Relaxed surfaces of Ti7As2C6Ta2Sn2 (R-3m)

Miller indices refer to the conventional cell with roughly a = 3.2 Å, c = 87.8 Å. A slab's termination, or an adsorbate's site, needn't be the most stable one. Unless it was free, the lattice is the bulk crystal's, which may come from another functional.

A (0001) slab (2 As, 6 C, 2 Sn, 2 Ta and 7 Ti atoms), relaxed in r2SCAN:
19
Lattice="3.1921 0 0 -1.5961 2.7644 0 0 0 40.9189" pbc="T T F"
Sn 0 0 7.194
Ti 1.596 0.921 9.714
C 0 1.843 10.706
Ti 0 0 12.054
C 1.596 0.921 13.214
Ta 0 1.843 14.455
C 0 0 15.778
Ti 1.596 0.921 16.855
As 0 1.843 18.71
Ti 1.596 0.921 20.459
As 0 0 22.209
Ti 1.596 0.921 24.064
C 0 1.843 25.141
Ta 0 0 26.464
C 1.596 0.921 27.704
Ti 0 1.843 28.865
C 0 0 30.213
Ti 1.596 0.921 31.205
Sn 0 1.843 33.725

A (01-18) slab (8 As, 24 C, 8 Sn, 8 Ta and 28 Ti atoms), relaxed in r2SCAN:
76
Lattice="3.1921 0 0 0 29.8032 0 0 0 28.3265" pbc="T T F"
Ti 0 10.171 7.769
C 1.596 9.031 8.195
As 1.596 26.703 8.276
Ti 0 7.622 8.974
C 1.596 6.234 9.307
Ti 0 24.867 9.382
Sn 0 12.253 9.525
Ti 0 28.104 9.712
Ta 0 4.91 9.969
C 1.596 23.636 9.98
Ti 1.596 9.731 10.249
Sn 0 15.087 10.168
C 1.596 3.355 10.319
Ta 0 22.262 10.801
Ti 0 2.108 10.863
C 0 8.485 10.899
As 1.596 29.752 10.877
C 1.596 20.803 11.184
As 0 26.306 11.419
Ti 1.596 7.031 11.457
C 0 5.579 11.923
Ti 0 19.503 11.87
Ti 1.596 24.374 12.103
C 1.596 17.981 12.272
Sn 1.596 11.515 12.44
Ta 1.596 4.115 12.48
C 0 23.088 12.737
Ti 1.596 27.745 12.706
Ti 0 16.77 12.771
C 0 2.585 12.899
Ti 0 9.08 12.916
Sn 1.596 14.309 12.936
Ta 1.596 21.627 13.336
Ti 1.596 1.295 13.541
C 1.596 7.814 13.5
C 0 20.146 13.81
Ti 0 6.28 13.951
As 0 29.124 14.038
As 1.596 25.696 14.289
Ti 1.596 18.737 14.376
C 1.596 4.871 14.517
C 0 17.203 14.826
Ti 0 23.721 14.785
Ta 0 3.39 14.99
Sn 0 10.708 15.391
Ti 1.596 15.936 15.41
C 1.596 22.432 15.427
C 1.596 1.928 15.589
Ti 1.596 8.247 15.556
Ti 0 27.075 15.621
Ta 0 20.902 15.847
Sn 0 13.502 15.886
C 0 7.035 16.054
Ti 0 0.643 16.224
C 1.596 19.438 16.404
Ti 1.596 5.514 16.457
Ti 0 17.986 16.869
As 1.596 28.513 16.907
C 0 4.213 17.142
C 1.596 16.531 17.427
As 0 25.067 17.449
Ta 1.596 2.755 17.526
Ti 1.596 22.909 17.464
C 0 21.662 18.008
Ti 0 15.286 18.077
Sn 1.596 9.93 18.158
C 0 1.381 18.347
Ta 1.596 20.107 18.358
Ti 1.596 26.716 18.614
Sn 1.596 12.764 18.802
Ti 1.596 0.15 18.944
C 0 18.783 19.02
Ti 1.596 17.395 19.353
C 0 15.986 20.131
As 0 28.117 20.05
Ti 1.596 14.846 20.557

A (0 1 -1 11) slab (8 As, 24 C, 8 Sn, 8 Ta and 28 Ti atoms), relaxed in r2SCAN with the first 29 atoms held:
76
Lattice="3.1921 0 0 1.5961 30.6044 0 0 0 26.1557" pbc="T T F"
Ti 1.596 6.408 11.018
C 1.596 23.133 11.03
C 3.192 5.006 11.503
Ta 3.192 21.587 11.463
Ti 3.192 27.858 11.711
C 1.596 20.105 11.92
Ta 1.596 3.524 11.959
C 3.192 1.978 12.393
Ti 3.192 18.703 12.404
Sn 1.596 10.749 12.542
Ti 3.192 8.322 12.667
C 1.596 17.134 12.83
Ti 1.596 0.654 12.905
As 3.192 25.598 12.871
Ti 1.596 23.541 13.126
C 1.596 7.061 13.201
As 1.596 29.201 13.16
Ti 3.192 15.873 13.364
Sn 1.596 13.446 13.489
Ti 3.192 5.492 13.627
C 3.192 22.218 13.638
C 1.596 4.09 14.111
Ta 1.596 20.671 14.072
Ti 1.596 26.942 14.32
C 3.192 19.19 14.528
Ta 3.192 2.608 14.568
C 1.596 1.062 15.001
Ti 1.596 17.787 15.013
Sn 3.192 9.834 15.151
As 3.192 27.283 7.132
Ti 3.192 9.858 7.673
C 1.596 8.681 7.997
Ti 1.596 25.317 8.003
C 3.192 23.987 8.398
Ti 3.192 7.199 8.636
Ti 1.596 28.518 8.725
C 1.596 5.777 8.885
Ta 1.596 22.51 9.033
C 3.192 20.986 9.305
Ta 3.192 4.414 9.493
Sn 3.192 11.778 9.593
C 1.596 2.852 9.793
Ti 1.596 19.619 9.913
Ti 1.596 9.226 10.118
As 3.192 30.04 10.05
As 1.596 26.54 10.214
Ti 3.192 1.587 10.293
C 3.192 18.06 10.264
C 3.192 7.912 10.617
Sn 3.192 14.452 10.586
Ti 3.192 24.491 10.571
Ti 1.596 16.845 10.755
Ti 1.596 7.368 15.3
C 3.192 16.281 15.419
Ti 1.596 30.309 15.459
Ti 3.192 22.599 15.741
C 3.192 6.135 15.762
As 3.192 28.259 15.817
Ti 1.596 14.975 15.916
As 1.596 24.752 15.982
Ti 1.596 4.585 16.118
Sn 3.192 12.507 16.145
C 1.596 21.332 16.244
Ta 3.192 19.764 16.543
C 3.192 3.213 16.726
Ta 1.596 1.69 16.997
C 1.596 18.397 17.148
Ti 3.192 26.279 17.305
Ti 3.192 16.957 17.416
C 3.192 0.209 17.63
Sn 1.596 8.988 18.015
C 1.596 15.475 18.014
Ti 3.192 29.483 18.028
Ti 3.192 14.234 18.383
Sn 1.596 11.819 18.856
As 1.596 27.517 18.896

A (01-15) slab (8 As, 24 C, 8 Sn, 8 Ta and 28 Ti atoms), relaxed in r2SCAN:
76
Lattice="3.1921 0 0 1.5961 29.2423 0 0 0 30.6185" pbc="T T F"
Ti 3.192 10.385 7.829
C 1.596 9.247 8.258
Ti 3.192 7.919 9.168
Sn 3.192 12.686 9.452
As 3.192 26.442 9.51
C 1.596 6.57 9.64
Ti 1.596 10.125 10.241
Ta 3.192 5.32 10.432
Ti 1.596 24.725 10.791
Ti 1.596 27.974 10.807
C 1.596 3.808 10.931
C 3.192 8.958 11.015
C 3.192 23.557 11.505
Ti 3.192 2.624 11.596
Ti 1.596 7.573 11.706
As 1.596 0.48 11.809
Sn 1.596 12.206 12.225
C 3.192 6.179 12.31
Ta 1.596 22.27 12.454
Sn 1.596 15.059 12.564
As 1.596 26.354 12.682
Ta 1.596 4.78 13.008
Ti 3.192 9.754 12.952
C 3.192 20.855 12.98
Ti 3.192 24.498 13.545
C 3.192 3.299 13.577
C 1.596 8.567 13.659
Ti 1.596 19.629 13.789
Ti 3.192 27.909 13.827
Ti 1.596 2.084 14.343
Ti 3.192 7.072 14.263
C 3.192 18.154 14.344
C 1.596 23.281 14.302
As 3.192 0.168 15.022
C 1.596 5.734 14.962
Ti 1.596 16.998 14.959
Ta 3.192 21.885 15.04
Sn 3.192 11.655 15.274
Sn 3.192 14.538 15.345
Ta 3.192 4.309 15.579
As 3.192 26.026 15.597
Ti 1.596 9.195 15.66
C 1.596 20.459 15.657
C 1.596 2.912 16.317
C 3.192 8.039 16.275
Ti 1.596 24.109 16.276
Ti 3.192 19.121 16.356
Ti 1.596 6.564 16.83
Ti 1.596 27.526 16.792
C 1.596 17.627 16.959
C 3.192 22.894 17.041
Ti 3.192 1.695 17.073
C 3.192 5.338 17.639
Ta 1.596 21.413 17.611
Ti 3.192 16.439 17.667
As 3.192 29.081 17.936
Sn 1.596 11.134 18.054
Ta 1.596 3.923 18.165
C 3.192 20.014 18.308
Sn 1.596 13.987 18.393
As 1.596 25.713 18.81
Ti 1.596 18.621 18.913
Ti 3.192 23.57 19.023
C 3.192 2.636 19.113
C 3.192 17.236 19.603
C 1.596 22.386 19.688
Ti 1.596 1.469 19.827
Ti 3.192 27.462 19.811
Ta 3.192 20.873 20.187
Ti 1.596 16.069 20.377
C 1.596 19.623 20.978
As 1.596 28.993 21.108
Sn 3.192 13.507 21.166
Ti 3.192 18.275 21.45
C 1.596 16.946 22.36
Ti 3.192 15.809 22.79
